Relaxed structures from a DFT study of an adatom of Bi on free-standing monolayer 1T-SnS2

They can include metastable forms and reference structures, such as a clean host or a free molecule. Learned potentials proposed many of the starting structures, and made any amorphous part.

A slab (BiS72Sn36, charge -1), relaxed in rev-vdW-DF2:
109
Lattice="22.0974 0 0 -11.0487 19.1369 0 0 0 19" pbc="T T F"
S 1.928 1.141 7.07
S 20.169 1.141 7.07
S 5.588 1.098 7.154
S 9.224 1.067 7.217
S 12.874 1.068 7.217
S 16.511 1.098 7.154
S 0 4.28 7.166
S 3.692 4.267 7.191
S 7.38 4.268 7.207
S 11.049 4.255 7.217
S 14.718 4.268 7.206
S 18.405 4.267 7.191
S -1.837 7.472 7.22
S 1.837 7.472 7.219
S 5.525 7.459 7.228
S 9.205 7.453 7.232
S 12.893 7.453 7.232
S 16.573 7.459 7.228
S -3.679 10.632 7.249
S 0 10.637 7.248
S 3.679 10.632 7.249
S 7.354 10.611 7.246
S 11.049 10.61 7.242
S 14.744 10.611 7.246
S 9.167 13.788 7.233
S 12.93 13.788 7.233
S 11.049 16.798 7.172
S -3.676 16.992 7.236
S 0 17.001 7.242
S 3.677 16.992 7.236
S -5.506 13.827 7.255
S -1.837 13.824 7.253
S 1.837 13.824 7.252
S 5.506 13.827 7.254
S -7.367 16.974 7.252
S 7.367 16.973 7.253
Sn 0 0.025 8.414
Sn 3.762 0.072 8.578
Sn 18.336 0.072 8.578
Sn 7.384 -0.001 8.701
Sn 11.049 0.002 8.717
Sn 14.714 -0.001 8.701
Sn -1.833 3.2 8.651
Sn 1.833 3.2 8.651
Sn 5.533 3.217 8.677
Sn 9.21 3.194 8.7
Sn 12.888 3.194 8.7
Sn 16.564 3.217 8.677
Sn -3.677 6.382 8.701
Sn 0 6.38 8.694
Sn 3.677 6.382 8.701
Sn 7.364 6.386 8.713
Sn 11.049 6.381 8.716
Sn 14.733 6.386 8.713
Sn -5.517 9.562 8.73
Sn -1.839 9.569 8.727
Sn 1.839 9.569 8.727
Sn 5.517 9.562 8.73
Sn 9.201 9.562 8.733
Sn 12.897 9.562 8.733
Sn -7.348 12.735 8.743
Sn 7.348 12.735 8.742
Sn 11.049 12.722 8.728
Sn -3.679 12.758 8.741
Sn 0 12.759 8.739
Sn 3.679 12.758 8.741
Sn -5.516 15.945 8.744
Sn -1.839 15.947 8.732
Sn 1.84 15.947 8.731
Sn 5.516 15.945 8.744
Sn 9.21 15.861 8.707
Sn 12.888 15.861 8.706
S 0 2.157 10.126
S 3.688 2.151 10.138
S 18.41 2.151 10.138
S 7.362 2.143 10.172
S 11.049 2.138 10.191
S 14.736 2.143 10.172
S -1.843 5.291 10.173
S 1.844 5.291 10.173
S 5.532 5.304 10.189
S 9.206 5.306 10.194
S 12.891 5.306 10.194
S 16.565 5.304 10.189
S -3.678 8.502 10.21
S 0 8.501 10.205
S 3.678 8.502 10.21
S 7.363 8.498 10.214
S 11.049 8.499 10.21
S 14.735 8.497 10.214
S -5.515 11.671 10.229
S -1.839 11.687 10.225
S 1.84 11.687 10.225
S 5.516 11.671 10.229
S 9.196 11.657 10.226
S 12.902 11.657 10.227
S 11.049 14.831 10.246
S -7.34 14.864 10.226
S -3.674 14.897 10.229
S 0 14.896 10.223
S 3.675 14.897 10.229
S 7.34 14.864 10.226
S -9.169 17.98 10.222
S 9.169 17.981 10.223
S -5.519 18.094 10.177
S -1.841 18.083 10.207
S 1.842 18.083 10.206
S 5.519 18.094 10.177
Bi 11.049 17.878 11.93
